Relaxed structures: Pnma GdScO3(110) on P63/mmc MoS2(0001)

1 cell of GdScO3(110) on 6 of MoS2(0001), with [001] along [1-100]; the film is strained by +0.9% and −2.5% in the plane and +0.7% along its normal. The learned potential PET-MAD placed the film on the substrate, for up to three pairs of terminations. DFT then relaxed up to 6 Å on each side of the interface, with the rest of the substrate held and the rest of the film rigid, and the same atoms of each slab alone.

The interface (16 Gd, 24 Mo, 48 O, 48 S and 16 Sc atoms), relaxed in r2SCAN+rVV10:
152
Lattice="0 5.4989 0 -9.5243 0 0 0 0 56" pbc="T T F"
S -7.938 0.918 6.8
S -4.763 0.918 6.8
S -1.589 0.918 6.8
S -6.351 3.667 6.8
S -3.176 3.667 6.8
S -0.001 3.667 6.8
Mo -6.352 1.833 8.355
Mo -3.177 1.833 8.355
Mo -0.002 1.833 8.355
Mo -7.939 4.583 8.355
Mo -4.764 4.583 8.355
Mo -1.59 4.583 8.355
S -7.939 0.918 9.911
S -4.764 0.918 9.911
S -1.589 0.918 9.911
S -6.352 3.668 9.911
S -3.177 3.668 9.911
S -0.002 3.668 9.911
S -6.349 1.833 12.961
S -3.175 1.833 12.961
S 0 1.833 12.961
S -7.937 4.582 12.961
S -4.762 4.582 12.961
S -1.587 4.582 12.961
Mo -7.937 0.916 14.517
Mo -4.762 0.916 14.517
Mo -1.587 0.916 14.517
Mo -6.349 3.666 14.517
Mo -3.175 3.666 14.517
Mo 0 3.666 14.517
S -6.349 1.833 16.072
S -3.175 1.833 16.072
S 0 1.833 16.072
S -7.937 4.582 16.072
S -4.762 4.582 16.072
S -1.587 4.582 16.072
S -7.937 0.916 19.162
S -4.762 0.916 19.162
S -1.587 0.916 19.162
S -6.349 3.666 19.162
S -3.175 3.666 19.162
S 0 3.666 19.162
Mo -6.349 1.833 20.718
Mo -3.175 1.833 20.718
Mo 0 1.833 20.718
Mo -7.937 4.582 20.718
Mo -4.762 4.582 20.718
Mo -1.587 4.582 20.718
S -7.937 0.916 22.273
S -4.762 0.916 22.273
S -1.587 0.916 22.273
S -6.349 3.666 22.273
S -3.175 3.666 22.273
S 0 3.666 22.273
S -3.157 1.844 25.34
S -1.553 4.592 25.342
S -9.484 1.849 25.351
S -6.33 1.84 25.36
S -7.905 4.59 25.358
S -4.746 4.59 25.35
Mo -7.908 0.917 26.917
Mo -4.743 0.919 26.905
Mo -1.557 0.932 26.883
Mo -9.492 3.683 26.913
Mo -6.324 3.671 26.916
Mo -3.15 3.685 26.893
S -3.159 1.85 28.423
S -1.567 4.596 28.448
S -6.322 1.834 28.481
S -9.492 1.85 28.458
S -7.905 4.585 28.477
S -4.729 4.592 28.474
Gd -1.803 0.904 30.908
O -9.341 5.366 31.003
O -1.603 3.028 31.055
O -3.956 1.605 31.437
Sc -7.967 0.707 32.114
Sc -3.386 3.405 32.063
O -2.261 5.213 32.698
Gd -0.374 3.777 32.827
O -5.009 4.262 32.851
O -9.428 1.556 33.232
O -6.633 1.722 33.256
O -7.863 4.681 33.304
Gd -4.573 0.821 33.451
O -2.608 2.545 33.718
Sc -6.362 3.535 34.206
Sc -1.576 0.854 34.382
O -0.567 4.673 34.945
Gd -8.059 0.751 35.202
O -3.283 0.171 35.279
O -4.946 2.521 35.439
O -6.07 5.234 35.5
O -7.738 2.91 35.702
Gd -2.956 3.513 35.788
O -0.962 1.915 36.021
Sc -4.69 0.847 36.633
Sc -9.452 3.595 36.634
O -8.401 5.305 37.249
Gd -6.458 3.69 37.518
O -1.658 4.292 37.559
O -3.26 1.907 37.77
O -4.473 4.627 37.822
Gd -1.277 0.925 38.079
O -6.048 1.565 38.06
O -8.854 2.536 38.355
Sc -7.809 0.848 38.971
Sc -3.046 3.595 38.973
O -6.76 4.66 39.592
O -0.046 0.132 39.888
Gd -4.818 0.765 39.864
O -1.619 2.566 40.126
O -2.835 5.283 40.175
O -4.435 2.9 40.39
Gd -9.157 3.504 40.427
O -7.22 1.889 40.697
Sc -1.404 0.847 41.311
Sc -6.166 3.595 41.312
O -5.115 5.305 41.927
Gd -3.173 3.69 42.196
O -7.897 4.292 42.236
O -9.498 1.907 42.448
O -1.188 4.627 42.5
O -2.762 1.565 42.738
Gd -7.516 0.925 42.757
O -5.568 2.536 43.033
Sc -4.523 0.848 43.649
Sc -9.285 3.595 43.651
O -3.46 4.657 44.214
O -6.26 0.129 44.538
Gd -1.488 0.772 44.482
O -7.88 2.48 44.752
O -9.053 5.298 44.808
O -1.142 2.891 45.031
Gd -5.944 3.497 45.041
O -3.904 1.918 45.338
Sc -2.885 3.604 45.861
Sc -7.631 0.782 46.052
O -1.837 5.298 46.512
Gd -9.422 3.557 46.846
O -6.117 1.92 46.963
O -4.591 4.358 46.952
O -7.403 4.462 47.011
Gd -4.096 1.046 47.438
O -8.989 1.525 47.406
O -2.237 2.474 47.575
Sc -5.999 3.478 48.12
Sc -1.096 0.646 48.176
O -0.556 4.332 48.83
O -2.892 0.26 49.159
O -4.613 2.696 49.244
Gd -2.675 3.671 49.311

The strained slab of Pnma GdScO3(110) alone (16 Gd, 48 O and 16 Sc atoms), relaxed in r2SCAN+rVV10:
80
Lattice="0 5.4989 0 -9.5243 0 0 0 0 32" pbc="T T F"
Gd -1.784 0.928 6.762
O -9.338 5.423 6.849
O -1.587 3.046 6.901
O -3.921 1.615 7.269
Sc -3.362 3.413 7.917
Sc -7.968 0.731 7.971
O -2.239 5.243 8.543
Gd -0.36 3.803 8.673
O -4.984 4.276 8.709
O -9.415 1.583 9.102
O -6.613 1.739 9.108
O -7.851 4.698 9.154
Gd -4.556 0.838 9.296
O -2.597 2.563 9.574
Sc -6.348 3.551 10.061
Sc -1.562 0.873 10.242
O -0.556 4.69 10.798
O -3.274 0.187 11.13
Gd -8.044 0.767 11.057
O -4.936 2.537 11.296
O -6.059 5.249 11.356
O -7.727 2.928 11.558
Gd -2.947 3.53 11.644
O -0.956 1.932 11.882
Sc -4.68 0.864 12.49
Sc -9.442 3.612 12.491
O -8.391 5.322 13.105
Gd -6.449 3.707 13.374
O -1.648 4.309 13.415
O -3.25 1.924 13.626
O -4.464 4.644 13.678
Gd -1.268 0.942 13.936
O -6.038 1.582 13.916
O -8.844 2.553 14.212
Sc -7.799 0.865 14.827
Sc -3.036 3.612 14.829
O -6.751 4.676 15.448
O -0.036 0.148 15.744
Gd -4.808 0.781 15.721
O -1.609 2.583 15.983
O -2.825 5.299 16.032
O -4.425 2.917 16.247
Gd -9.148 3.521 16.284
O -7.21 1.905 16.553
Sc -1.395 0.864 17.168
Sc -6.156 3.612 17.169
O -5.105 5.322 17.783
Gd -3.163 3.707 18.052
O -7.887 4.309 18.093
O -9.489 1.924 18.304
O -1.178 4.644 18.356
Gd -7.506 0.942 18.613
O -2.752 1.582 18.594
O -5.559 2.553 18.89
Sc -4.513 0.865 19.505
Sc -9.275 3.612 19.507
O -3.45 4.674 20.07
Gd -1.478 0.788 20.338
O -6.25 0.146 20.394
O -7.87 2.497 20.608
O -9.043 5.315 20.664
O -1.132 2.908 20.887
Gd -5.934 3.514 20.897
O -3.894 1.935 21.194
Sc -2.875 3.621 21.717
Sc -7.622 0.799 21.908
O -1.827 5.314 22.368
Gd -9.413 3.574 22.702
O -6.108 1.937 22.819
O -4.582 4.375 22.808
O -7.394 4.479 22.867
Gd -4.086 1.063 23.295
O -8.979 1.542 23.262
O -2.227 2.491 23.431
Sc -1.086 0.663 24.032
Sc -5.989 3.495 23.976
O -0.547 4.348 24.686
O -2.883 0.277 25.016
O -4.604 2.713 25.101
Gd -2.665 3.688 25.167

The interface (16 Gd, 24 Mo, 48 O, 48 S and 16 Sc atoms), relaxed in r2SCAN+rVV10:
152
Lattice="0 5.4989 0 -9.5243 0 0 0 0 56" pbc="T T F"
S -7.938 0.918 6.739
S -4.763 0.918 6.739
S -1.589 0.918 6.739
S -6.351 3.667 6.739
S -3.176 3.667 6.739
S -0.001 3.667 6.739
Mo -6.352 1.833 8.295
Mo -3.177 1.833 8.295
Mo -0.002 1.833 8.295
Mo -7.939 4.583 8.295
Mo -4.764 4.583 8.295
Mo -1.59 4.583 8.295
S -7.939 0.918 9.85
S -4.764 0.918 9.85
S -1.589 0.918 9.85
S -6.352 3.668 9.85
S -3.177 3.668 9.85
S -0.002 3.668 9.85
S -6.349 1.833 12.9
S -3.175 1.833 12.9
S 0 1.833 12.9
S -7.937 4.582 12.9
S -4.762 4.582 12.9
S -1.587 4.582 12.9
Mo -7.937 0.916 14.456
Mo -4.762 0.916 14.456
Mo -1.587 0.916 14.456
Mo -6.349 3.666 14.456
Mo -3.175 3.666 14.456
Mo 0 3.666 14.456
S -6.349 1.833 16.012
S -3.175 1.833 16.012
S 0 1.833 16.012
S -7.937 4.582 16.012
S -4.762 4.582 16.012
S -1.587 4.582 16.012
S -7.937 0.916 19.101
S -4.762 0.916 19.101
S -1.587 0.916 19.101
S -6.349 3.666 19.101
S -3.175 3.666 19.101
S 0 3.666 19.101
Mo -6.349 1.833 20.657
Mo -3.175 1.833 20.657
Mo 0 1.833 20.657
Mo -7.937 4.582 20.657
Mo -4.762 4.582 20.657
Mo -1.587 4.582 20.657
S -7.937 0.916 22.213
S -4.762 0.916 22.213
S -1.587 0.916 22.213
S -6.349 3.666 22.213
S -3.175 3.666 22.213
S 0 3.666 22.213
S -6.371 1.83 25.271
S -3.182 1.837 25.29
S -0.022 1.815 25.279
S -7.956 4.568 25.271
S -4.772 4.581 25.278
S -1.606 4.573 25.282
Mo -7.958 0.897 26.827
Mo -4.781 0.919 26.82
Mo -1.598 0.898 26.841
Mo -0.017 3.65 26.828
Mo -6.366 3.667 26.831
Mo -3.188 3.673 26.85
S -6.386 1.83 28.361
S -3.181 1.831 28.394
S -0.012 1.815 28.399
S -7.961 4.563 28.387
S -4.783 4.597 28.386
S -1.587 4.566 28.396
O -5.051 3.077 30.647
O -6.84 0.209 31.024
Gd -4.774 0.988 30.983
O -2.811 5.216 31.169
Sc -6.36 3.905 31.789
Sc -1.666 1.081 31.951
O -0.209 2.418 32.269
O -3.326 1.838 32.715
Gd -8.015 1.005 32.789
O -5.057 4.936 32.986
O -6.144 2.181 33.091
Gd -3.068 4.017 33.099
O -7.816 4.362 33.247
O -1.041 5.38 33.411
Sc -0.013 3.626 34.009
Sc -4.724 1.109 34.173
O -8.509 2.031 34.797
O -1.759 3.02 34.937
Gd -6.55 3.686 35.026
O -3.319 5.441 35.214
O -4.535 2.706 35.404
O -6.134 0.349 35.501
Gd -1.291 0.883 35.565
O -8.903 4.786 35.797
Sc -7.854 0.988 36.442
Sc -3.092 3.74 36.441
O -6.803 2.698 37.057
Gd -4.861 1.083 37.326
O -0.06 1.685 37.366
O -2.876 2.02 37.63
O -1.662 4.8 37.578
Gd -9.204 3.818 37.887
O -4.45 4.458 37.868
O -7.256 5.428 38.163
Sc -1.448 0.989 38.781
Sc -6.211 3.741 38.779
O -5.163 2.053 39.4
O -7.973 3.024 39.695
Gd -3.22 3.657 39.672
O -0.021 5.458 39.934
O -1.237 2.676 39.983
O -2.837 0.293 40.198
Gd -7.56 0.897 40.235
O -5.622 4.781 40.505
Sc -4.568 0.988 41.12
Sc -9.331 3.74 41.119
O -3.517 2.698 41.735
Gd -1.575 1.083 42.004
O -6.299 1.685 42.044
O -9.114 2.02 42.308
O -7.901 4.8 42.256
O -1.165 4.458 42.546
Gd -5.918 3.818 42.565
O -3.971 5.428 42.841
Sc -7.687 0.989 43.459
Sc -2.925 3.741 43.457
O -1.844 2.027 44.06
O -4.675 3.058 44.341
Gd -9.498 3.63 44.318
O -6.214 5.447 44.462
O -7.496 2.707 44.676
Gd -4.245 0.93 44.864
O -9.009 0.234 44.983
O -2.295 4.759 45.111
Sc -6.051 3.853 45.69
Sc -1.259 0.869 45.861
O -0.211 2.629 46.447
O -2.986 1.628 46.594
Gd -7.727 1.312 46.767
O -4.632 4.888 46.808
O -5.742 2.15 46.876
Gd -2.765 3.737 47.108
O -7.404 4.679 47.172
O -1.081 5.15 47.62
Sc -9.084 3.869 47.872
Sc -4.42 1.148 48.117
O -7.924 2.537 48.679
O -3.925 2.956 48.834
Gd -5.927 3.805 48.799
O -5.551 0.256 49.384

The strained slab of Pnma GdScO3(110) alone (16 Gd, 48 O and 16 Sc atoms), relaxed in r2SCAN+rVV10:
80
Lattice="0 5.4989 0 -9.5243 0 0 0 0 32" pbc="T T F"
O -5.18 3.04 6.572
O -6.893 0.2 7.059
Gd -4.857 1.021 7.08
O -2.865 5.251 7.224
Sc -6.391 3.892 7.788
Sc -1.718 1.086 8.034
O -0.244 2.408 8.322
Gd -8.05 0.983 8.826
O -3.376 1.862 8.78
O -5.096 4.909 9.043
O -6.16 2.149 9.098
Gd -3.093 4.03 9.168
O -7.843 4.34 9.286
O -1.071 5.371 9.474
Sc -0.036 3.612 10.059
Sc -4.76 1.097 10.229
O -8.525 2.021 10.844
O -1.782 3.01 10.996
Gd -6.574 3.678 11.06
O -3.343 5.432 11.263
O -4.564 2.695 11.456
O -6.158 0.337 11.556
Gd -1.314 0.873 11.624
O -8.926 4.778 11.849
Sc -7.878 0.981 12.495
Sc -3.116 3.732 12.495
O -6.826 2.691 13.11
Gd -4.884 1.076 13.379
O -0.084 1.678 13.42
O -1.686 4.792 13.631
O -2.899 2.013 13.683
Gd -9.228 3.81 13.941
O -4.474 4.451 13.921
O -7.28 5.421 14.217
Sc -1.472 0.981 14.834
Sc -6.234 3.733 14.832
O -5.186 2.046 15.453
O -7.996 3.017 15.749
Gd -3.244 3.65 15.726
O -1.26 2.669 16.037
O -0.044 5.451 15.988
O -2.861 0.286 16.252
Gd -7.583 0.89 16.289
O -5.646 4.774 16.558
Sc -4.592 0.981 17.173
Sc -9.354 3.732 17.172
O -3.541 2.691 17.788
Gd -1.599 1.076 18.057
O -6.323 1.678 18.098
O -7.924 4.792 18.309
O -9.138 2.013 18.361
Gd -5.942 3.81 18.618
O -1.188 4.451 18.599
O -3.994 5.421 18.895
Sc -7.71 0.981 19.512
Sc -2.949 3.733 19.51
O -1.867 2.02 20.114
O -4.699 3.05 20.394
Gd -9.522 3.623 20.372
O -6.238 5.439 20.515
O -7.519 2.7 20.73
Gd -4.269 0.923 20.918
O -9.032 0.227 21.037
O -2.318 4.751 21.164
Sc -6.074 3.846 21.743
Sc -1.283 0.861 21.915
O -0.234 2.621 22.5
O -3.009 1.621 22.648
Gd -7.751 1.305 22.82
O -5.766 2.142 22.93
O -4.655 4.881 22.861
Gd -2.788 3.73 23.161
O -7.428 4.672 23.225
O -1.105 5.143 23.674
Sc -9.107 3.862 23.925
Sc -4.443 1.141 24.17
O -7.947 2.53 24.732
O -3.948 2.949 24.888
Gd -5.95 3.798 24.852
O -5.574 0.248 25.437
